Relaxed structures from a DFT study of these cases:
- atomic Si on the Ta(110) surface; 1.6 Si atoms/nm²
- subsurface interstitial Si under the Ta(110) surface; 1.6 Si atoms/nm²
- inward diffusion of Si at the Ta(110) surface; 1.6 Si atoms/nm²
- outward diffusion of Si at the Ta(110) surface; 1.6 Si atoms/nm²
- the transition state for diffusion of Si into the Ta(110) surface; 1.6 Si atoms/nm²

They can include metastable forms, forms that only their symmetry keeps from distorting, and reference structures, such as a clean host or a free molecule. Many lattices were held, and may come from another functional. Learned potentials proposed many of the starting structures, and made any amorphous part.

A slab (1 Si and 48 Ta atoms), relaxed in rev-vdW-DF2 with the first 16 atoms held:
49
Lattice="8.0841 0 0 -2.6947 7.6218 0 0 0 25.2" pbc="T T F"
Ta 4.042 0 5.5
Ta 6.737 0.953 5.5
Ta 1.347 1.906 5.5
Ta 4.042 2.858 5.5
Ta -1.347 3.811 5.5
Ta 1.347 4.764 5.5
Ta 4.042 5.716 5.5
Ta -1.347 6.669 5.5
Ta 0 0 7.834
Ta 2.695 0.953 7.834
Ta 5.389 1.906 7.834
Ta 0 2.858 7.834
Ta 2.695 3.811 7.834
Ta 5.389 4.764 7.834
Ta 0 5.716 7.834
Ta 2.695 6.669 7.834
Ta 4.04 -0.001 10.149
Ta 1.346 1.904 10.15
Ta -1.347 3.808 10.149
Ta 6.735 0.949 10.153
Ta 4.042 2.858 10.153
Ta 1.347 4.764 10.153
Ta 4.041 5.715 10.151
Ta -1.349 6.666 10.153
Ta 0.003 0.004 12.5
Ta 2.683 0.954 12.497
Ta 5.386 1.901 12.51
Ta 0.005 2.848 12.497
Ta 2.686 3.799 12.501
Ta 5.375 4.768 12.5
Ta -0.003 5.712 12.51
Ta 2.703 6.657 12.5
Ta 6.737 0.939 14.848
Ta 1.343 1.898 14.837
Ta 4.032 2.856 14.848
Ta 6.702 3.824 14.787
Ta 1.349 4.753 14.848
Ta -1.359 6.665 14.848
Ta 1.373 7.593 14.787
Ta 4.037 5.709 14.872
Ta 2.842 0.835 17.057
Ta 5.384 1.897 17.081
Ta -0.157 2.956 17.058
Ta 5.364 4.768 17.123
Ta -0.005 5.706 17.08
Ta 2.71 6.645 17.123
Ta 0.009 0.009 17.174
Ta 2.676 3.781 17.174
Si 1.341 1.893 18.723

A slab (1 Si and 48 Ta atoms), relaxed in rev-vdW-DF2 with the first 16 atoms held:
49
Lattice="8.0841 0 0 -2.6947 7.6218 0 0 0 25.2" pbc="T T F"
Ta 4.042 0 5.5
Ta 6.737 0.953 5.5
Ta 1.347 1.906 5.5
Ta 4.042 2.858 5.5
Ta -1.347 3.811 5.5
Ta 1.347 4.764 5.5
Ta 4.042 5.716 5.5
Ta -1.347 6.669 5.5
Ta 0 0 7.834
Ta 2.695 0.953 7.834
Ta 5.389 1.906 7.834
Ta 0 2.858 7.834
Ta 2.695 3.811 7.834
Ta 5.389 4.764 7.834
Ta 0 5.716 7.834
Ta 2.695 6.669 7.834
Ta 1.343 1.907 10.145
Ta 1.348 7.621 10.143
Ta 6.734 0.951 10.154
Ta 4.042 2.859 10.158
Ta 6.732 3.813 10.155
Ta 1.347 4.766 10.154
Ta 4.043 5.715 10.158
Ta -1.349 6.668 10.158
Ta 0.001 0.005 12.502
Ta 2.698 0.948 12.485
Ta 5.375 1.887 12.511
Ta -0.027 2.875 12.471
Ta 2.688 3.805 12.502
Ta 5.401 4.753 12.508
Ta 0.011 5.733 12.511
Ta 2.704 6.66 12.495
Ta 1.29 1.944 14.748
Ta 4.02 2.843 14.845
Ta 4.078 5.688 14.818
Ta -1.343 6.692 14.844
Ta 1.372 7.602 14.808
Ta 6.738 0.945 14.859
Ta -1.341 3.805 14.91
Ta 1.353 4.761 14.86
Si 2.567 1.043 16.779
Ta 0.075 0.01 17.11
Ta 5.331 1.844 17.122
Ta 0.007 2.852 17.103
Ta 2.71 3.733 17.112
Ta 0.033 5.794 17.123
Ta 2.865 6.547 17.059
Ta 5.367 4.778 17.175
Ta 3.865 0.126 18.689

A slab (1 Si and 48 Ta atoms), relaxed in rev-vdW-DF2 with the first 16 atoms held:
49
Lattice="8.0841 0 0 -2.6947 7.6218 0 0 0 25.2" pbc="T T F"
Ta 4.042 0 5.5
Ta 6.737 0.953 5.5
Ta 1.347 1.906 5.5
Ta 4.042 2.858 5.5
Ta -1.347 3.811 5.5
Ta 1.347 4.764 5.5
Ta 4.042 5.716 5.5
Ta -1.347 6.669 5.5
Ta 0 0 7.834
Ta 2.695 0.953 7.834
Ta 5.389 1.906 7.834
Ta 0 2.858 7.834
Ta 2.695 3.811 7.834
Ta 5.389 4.764 7.834
Ta 0 5.716 7.834
Ta 2.695 6.669 7.834
Ta 6.705 0.909 10.139
Ta 1.398 1.88 10.079
Ta 4.062 2.849 10.15
Ta 6.695 3.85 10.079
Ta -1.363 6.685 10.149
Ta 1.344 4.759 10.176
Ta 4.029 5.703 10.214
Ta 1.339 7.605 10.214
Ta -0.233 2.529 12.139
Ta 2.858 3.856 12.505
Ta -0.013 5.886 12.504
Ta 2.673 1.034 12.587
Ta 5.289 1.872 12.579
Ta 5.473 4.77 12.587
Ta 2.7 6.678 12.631
Ta 5.391 7.516 12.579
Si 0.746 3.916 13.73
Ta 4.124 0.203 15.014
Ta 6.817 1.067 14.965
Ta 4.069 2.977 15.013
Ta 4.204 5.862 15.014
Ta -1.245 6.736 15.012
Ta 1.438 1.946 15.074
Ta -1.341 3.91 15.074
Ta 1.618 5.148 15.52
Ta 0.098 0.145 17.252
Ta 2.821 1.06 17.326
Ta 5.492 2.048 17.252
Ta 0.106 3.009 17.277
Ta 5.448 4.92 17.326
Ta 2.831 6.864 17.344
Ta 2.867 3.815 17.453
Ta -0.054 5.881 17.453

A slab (1 Si and 48 Ta atoms), relaxed in rev-vdW-DF2 with the first 16 atoms held:
49
Lattice="8.0841 0 0 -2.6947 7.6218 0 0 0 25.2" pbc="T T F"
Ta 4.042 0 5.5
Ta 6.737 0.953 5.5
Ta 1.347 1.906 5.5
Ta 4.042 2.858 5.5
Ta -1.347 3.811 5.5
Ta 1.347 4.764 5.5
Ta 4.042 5.716 5.5
Ta -1.347 6.669 5.5
Ta 0 0 7.834
Ta 2.695 0.953 7.834
Ta 5.389 1.906 7.834
Ta 0 2.858 7.834
Ta 2.695 3.811 7.834
Ta 5.389 4.764 7.834
Ta 0 5.716 7.834
Ta 2.695 6.669 7.834
Ta 3.999 0.045 10.075
Ta 1.312 4.716 10.134
Ta 4.099 5.692 10.074
Ta 6.735 0.951 10.181
Ta 1.337 1.893 10.215
Ta 4.031 2.875 10.153
Ta 6.728 3.796 10.216
Ta -1.327 6.665 10.153
Ta 2.455 6.325 12.117
Ta 0.167 0.061 12.516
Ta 5.389 2.083 12.522
Ta 2.785 0.963 12.59
Ta 0.011 2.876 12.632
Ta 2.703 3.702 12.582
Ta 5.368 4.855 12.592
Ta -0.105 5.689 12.581
Si 6.122 0.078 13.714
Ta 1.513 2.054 15.018
Ta 4.147 2.933 15.017
Ta -1.264 4.019 15.016
Ta 1.431 4.884 14.968
Ta -1.313 6.795 15.015
Ta 4.055 0.111 15.085
Ta 4.139 5.765 15.089
Ta 7.005 1.333 15.486
Ta 2.759 1.119 17.335
Ta 0.137 3.057 17.335
Ta 2.797 3.963 17.254
Ta 5.524 4.88 17.335
Ta 0.107 5.866 17.252
Ta 2.804 6.827 17.287
Ta 0.169 0.021 17.442
Ta 5.355 2.078 17.441

A slab (1 Si and 48 Ta atoms), relaxed in rev-vdW-DF2 with the first 16 atoms held:
49
Lattice="8.0841 0 0 -2.6947 7.6218 0 0 0 25.2" pbc="T T F"
Ta 4.042 0 5.5
Ta 6.737 0.953 5.5
Ta 1.347 1.906 5.5
Ta 4.042 2.858 5.5
Ta -1.347 3.811 5.5
Ta 1.347 4.764 5.5
Ta 4.042 5.716 5.5
Ta -1.347 6.669 5.5
Ta 0 0 7.834
Ta 2.695 0.953 7.834
Ta 5.389 1.906 7.834
Ta 0 2.858 7.834
Ta 2.695 3.811 7.834
Ta 5.389 4.764 7.834
Ta 0 5.716 7.834
Ta 2.695 6.669 7.834
Ta 1.357 1.896 10.134
Ta 6.703 3.833 10.111
Ta 6.736 0.951 10.155
Ta 4.038 2.849 10.172
Ta 1.346 4.762 10.156
Ta 4.046 5.711 10.166
Ta -1.342 6.672 10.173
Ta 1.362 7.609 10.156
Ta -0.087 2.915 12.343
Ta 0.022 0.015 12.52
Ta 2.744 0.913 12.503
Ta 5.38 1.856 12.508
Ta 2.684 3.779 12.52
Ta 5.397 4.753 12.517
Ta 0.039 5.735 12.508
Ta 2.739 6.633 12.514
Si 1.16 2.031 14.335
Ta 4.044 2.854 14.842
Ta -1.306 3.776 14.817
Ta -1.349 6.66 14.842
Ta 6.824 0.923 14.928
Ta 1.399 4.682 14.928
Ta 4.075 5.687 14.861
Ta 1.446 7.546 14.851
Ta 2.285 1.237 16.46
Ta 0.006 2.847 16.997
Ta 5.356 1.847 17.126
Ta 5.466 4.703 17.103
Ta 0.038 5.759 17.127
Ta 2.787 6.597 17.127
Ta 2.822 3.795 17.268
Ta -2.644 7.499 17.267
Ta 3.566 0.331 18.553

A slab (1 Si and 48 Ta atoms), relaxed in rev-vdW-DF2 with the first 16 atoms held:
49
Lattice="8.0841 0 0 -2.6947 7.6218 0 0 0 25.2" pbc="T T F"
Ta 4.042 0 5.5
Ta 6.737 0.953 5.5
Ta 1.347 1.906 5.5
Ta 4.042 2.858 5.5
Ta -1.347 3.811 5.5
Ta 1.347 4.764 5.5
Ta 4.042 5.716 5.5
Ta -1.347 6.669 5.5
Ta 0 0 7.834
Ta 2.695 0.953 7.834
Ta 5.389 1.906 7.834
Ta 0 2.858 7.834
Ta 2.695 3.811 7.834
Ta 5.389 4.764 7.834
Ta 0 5.716 7.834
Ta 2.695 6.669 7.834
Ta 6.737 0.945 10.149
Ta 4.034 2.856 10.149
Ta 6.732 3.805 10.143
Ta 4.045 0.004 10.161
Ta 1.343 1.907 10.158
Ta 1.343 4.768 10.161
Ta 4.045 5.713 10.158
Ta -1.342 6.666 10.161
Ta 2.7 0.968 12.506
Ta 5.372 1.881 12.486
Ta -0.021 2.847 12.489
Ta 2.68 3.817 12.471
Ta 5.386 4.74 12.489
Ta 0.006 5.725 12.531
Ta 2.708 6.679 12.506
Ta -2.684 7.61 12.471
Ta 6.775 0.885 14.817
Ta 1.293 1.937 14.795
Ta 3.965 2.872 14.817
Ta 6.655 3.695 14.801
Ta 1.284 4.832 14.831
Ta 4.09 5.676 14.795
Ta -1.261 6.632 14.832
Ta 4.088 0.065 14.92
Si -0.468 5.054 16.84
Ta 5.271 1.739 17.149
Ta 2.369 4.081 17.148
Ta -2.332 7.404 17.148
Ta 2.541 1.451 17.172
Ta -0.203 2.536 17.165
Ta 5.154 4.465 17.165
Ta 3.216 6.691 17.172
Ta 0.803 6.852 17.906

A slab (1 Si and 48 Ta atoms), relaxed in rev-vdW-DF2 with the first 16 atoms held:
49
Lattice="8.0841 0 0 -2.6947 7.6218 0 0 0 25.2" pbc="T T F"
Ta 4.042 0 5.5
Ta 6.737 0.953 5.5
Ta 1.347 1.906 5.5
Ta 4.042 2.858 5.5
Ta -1.347 3.811 5.5
Ta 1.347 4.764 5.5
Ta 4.042 5.716 5.5
Ta -1.347 6.669 5.5
Ta 0 0 7.834
Ta 2.695 0.953 7.834
Ta 5.389 1.906 7.834
Ta 0 2.858 7.834
Ta 2.695 3.811 7.834
Ta 5.389 4.764 7.834
Ta 0 5.716 7.834
Ta 2.695 6.669 7.834
Ta 1.374 4.746 10.104
Ta -1.372 6.688 10.105
Ta 6.723 0.964 10.157
Ta 1.348 1.906 10.178
Ta 4.058 2.848 10.157
Ta -1.337 3.825 10.166
Ta 4.043 5.717 10.178
Ta 1.338 7.609 10.167
Ta 0.002 5.717 12.307
Ta 7.994 0.067 12.446
Ta 2.788 3.748 12.447
Ta 2.683 0.926 12.539
Ta 5.391 1.907 12.544
Ta 0.015 2.888 12.537
Ta 5.414 4.788 12.538
Ta 2.674 6.65 12.538
Si 0 5.722 14.717
Ta 4.082 0.058 14.925
Ta 6.667 1.007 14.946
Ta 1.349 1.91 14.943
Ta 4.114 2.812 14.945
Ta 6.7 3.76 14.925
Ta 4.042 5.719 14.943
Ta 1.846 4.415 14.955
Ta -1.848 7.027 14.955
Ta 2.681 0.9 17.23
Ta 0.015 2.918 17.231
Ta 5.438 4.8 17.23
Ta 0.001 5.72 17.236
Ta 2.648 6.641 17.231
Ta 5.39 1.91 17.284
Ta 7.932 0.112 17.373
Ta 2.849 3.706 17.373
